Relaxed structures: Ti5Ge3 on Ge(111)

The contact is strained to fit the semiconductor's face, in one or more orientations, and the learned potential PET-MAD chose the terminations. DFT then relaxed each cell, with the semiconductor's middle held.

A periodic cell with two interfaces (Ge83Ti33), relaxed in r2SCAN:
116
Lattice="8.0266 0 0 -4.0133 6.9512 0 4.0176 -2.0112 42.1745" pbc="T T T"
Ge 4.013 0 1.229
Ge 8.027 0 1.229
Ge 2.007 3.476 1.229
Ge 6.02 3.476 1.229
Ge 2.007 1.158 2.048
Ge 6.02 1.158 2.048
Ge 0 4.634 2.048
Ge 4.013 4.634 2.048
Ge 2.007 1.158 4.506
Ge 6.02 1.158 4.506
Ge 0 4.634 4.506
Ge 4.013 4.634 4.506
Ge 0 2.317 5.325
Ge 4.013 2.317 5.325
Ge -2.007 5.793 5.325
Ge 2.007 5.793 5.325
Ge 0.028 2.321 7.762
Ge 3.99 2.272 7.766
Ge -2.022 5.831 7.777
Ge 2.003 5.774 7.864
Ge 6 3.48 8.459
Ge 8.028 0.037 8.627
Ge 3.986 -0.011 8.71
Ge 2.03 3.423 8.662
Ge 5.92 3.525 10.876
Ge 8.286 0.205 11.099
Ge 3.772 0.251 11.238
Ge 1.999 3.066 11.157
Ge 0.027 4.634 11.557
Ge 3.824 4.713 11.642
Ge 6.074 1.208 11.849
Ti 1.95 1.079 13.077
Ti 6.059 4.021 13.507
Ge 0.539 3.213 13.721
Ge 4.375 6.062 13.654
Ge 4.424 1.84 13.809
Ti 0.344 5.999 13.789
Ti 3.016 3.905 14.498
Ti 6.941 1.204 14.552
Ge 1.42 1.707 15.906
Ge 5.429 3.182 15.984
Ge 2.068 5.957 15.984
Ti 3.983 0.701 16.103
Ti -0.087 4.258 16.093
Ti 5.224 5.882 16.056
Ti 7.007 1.287 17.23
Ti 2.981 3.652 17.216
Ti 1.973 0.776 18.511
Ge 0.548 3.24 18.544
Ti 6.001 4.154 18.532
Ti 1.034 5.933 18.548
Ge 3.929 5.931 18.515
Ge 4.555 1.681 18.559
Ti 7.023 1.286 19.807
Ti 3.009 3.639 19.798
Ti 4.028 0.742 21.093
Ge 1.466 1.657 21.073
Ge 5.473 3.246 21.09
Ti 0.023 4.156 21.077
Ge 2.085 5.936 21.088
Ti 4.959 5.936 21.084
Ti 7.034 1.283 22.372
Ti 2.997 3.627 22.358
Ti 5.046 -1.031 23.626
Ti 1.974 0.766 23.629
Ge 4.565 1.682 23.625
Ge 0.546 3.235 23.611
Ge 7.945 -1.021 23.65
Ti 6.001 4.149 23.651
Ti 2.998 3.633 24.94
Ti 7.013 1.264 24.955
Ti 9.232 -0.949 26.111
Ti 3.96 0.683 26.094
Ti -0.032 4.225 26.062
Ge 6.077 -1.039 26.178
Ge 1.436 1.74 26.187
Ge 5.446 3.222 26.267
Ti 2.937 3.736 27.616
Ti 7.041 0.999 27.658
Ti 4.387 -1.075 28.398
Ge 0.423 3.065 28.362
Ge 8.407 -1.135 28.527
Ge 4.583 1.721 28.455
Ti 2.062 0.91 28.677
Ti 6.012 3.87 29.1
Ge 2.113 3.755 30.288
Ge 7.848 0.204 30.548
Ge 4.059 0.332 30.617
Ge -0.207 4.721 30.929
Ge 6.023 1.89 31.015
Ge 4.342 4.708 31.097
Ge 1.91 1.437 31.287
Ge 6.052 1.523 33.505
Ge 0.009 4.964 33.459
Ge 4.05 4.893 33.553
Ge 1.992 1.463 33.711
Ge 6.05 -0.828 34.308
Ge 10.044 -0.887 34.396
Ge 4.046 2.61 34.415
Ge 8.009 2.678 34.405
Ge 6.024 -0.853 36.85
Ge 10.038 -0.853 36.85
Ge 4.018 2.623 36.85
Ge 8.031 2.623 36.85
Ge 4.018 0.306 37.669
Ge 8.031 0.306 37.669
Ge 2.011 3.782 37.669
Ge 6.024 3.782 37.669
Ge 4.018 0.306 40.126
Ge 8.031 0.306 40.126
Ge 2.011 3.782 40.126
Ge 6.024 3.782 40.126
Ge 2.011 1.464 40.946
Ge 6.024 1.464 40.946
Ge 0.004 4.94 40.946
Ge 4.018 4.94 40.946
